Relaxed crystal structures

Tl2TcCl6 (Fm-3m), relaxed in r2SCAN+rVV10:
{"group": "Fm-3m", "cell": {"a": 9.724}, "sites": [["Tl", "8c", 0.25, 0.25, 0.25], ["Tc", "4a", 0, 0, 0], ["Cl", "24e", 0.2421, 0, 0]]}

CsRbTc2Cl6 (Fm-3m), relaxed in r2SCAN+rVV10:
{"group": "Fm-3m", "cell": {"a": 10.374}, "sites": [["Cs", "4a", 0, 0, 0], ["Rb", "4b", 0.5, 0.5, 0.5], ["Tc", "8c", 0.25, 0.25, 0.25], ["Cl", "24d", 0, 0.25, 0.25]]}

CsRbTc2Cl6 (Fm-3m), relaxed in HSE06:
{"group": "Fm-3m", "cell": {"a": 10.542}, "sites": [["Cs", "4a", 0, 0, 0], ["Rb", "4b", 0.5, 0.5, 0.5], ["Tc", "8c", 0.25, 0.25, 0.25], ["Cl", "24d", 0, 0.25, 0.25]]}

CsRbTc2I6 (Fm-3m), relaxed in r2SCAN+rVV10:
{"group": "Fm-3m", "cell": {"a": 11.674}, "sites": [["Cs", "4a", 0, 0, 0], ["Rb", "4b", 0.5, 0.5, 0.5], ["Tc", "8c", 0.25, 0.25, 0.25], ["I", "24d", 0, 0.25, 0.25]]}

Ag2TcCl6 (Fm-3m), relaxed in r2SCAN+rVV10:
{"group": "Fm-3m", "cell": {"a": 9.324}, "sites": [["Ag", "8c", 0.25, 0.25, 0.25], ["Tc", "4a", 0, 0, 0], ["Cl", "24e", 0.2499, 0, 0]]}

Cs2AgTcCl6 (Fm-3m), relaxed in r2SCAN+rVV10:
{"group": "Fm-3m", "cell": {"a": 10.208}, "sites": [["Cs", "8c", 0.25, 0.25, 0.25], ["Ag", "4b", 0.5, 0.5, 0.5], ["Tc", "4a", 0, 0, 0], ["Cl", "24e", 0.2367, 0, 0]]}

Cs2CdTcCl6 (Fm-3m), relaxed in r2SCAN+rVV10:
{"group": "Fm-3m", "cell": {"a": 10.457}, "sites": [["Cs", "8c", 0.25, 0.25, 0.25], ["Cd", "4b", 0.5, 0.5, 0.5], ["Tc", "4a", 0, 0, 0], ["Cl", "24e", 0.2492, 0, 0]]}

Rb2TcBr6 (Fm-3m), relaxed in r2SCAN+rVV10:
{"group": "Fm-3m", "cell": {"a": 10.406}, "sites": [["Rb", "8c", 0.25, 0.25, 0.25], ["Tc", "4a", 0, 0, 0], ["Br", "24e", 0.242, 0, 0]]}

Tl2TcI6 (Fm-3m), relaxed in r2SCAN+rVV10:
{"group": "Fm-3m", "cell": {"a": 11.035}, "sites": [["Tl", "8c", 0.25, 0.25, 0.25], ["Tc", "4a", 0, 0, 0], ["I", "24e", 0.2463, 0, 0]]}

Cs2TcCl6 (Fm-3m), relaxed in r2SCAN+rVV10:
{"group": "Fm-3m", "cell": {"a": 10.161}, "sites": [["Cs", "8c", 0.25, 0.25, 0.25], ["Tc", "4a", 0, 0, 0], ["Cl", "24e", 0.2331, 0, 0]]}
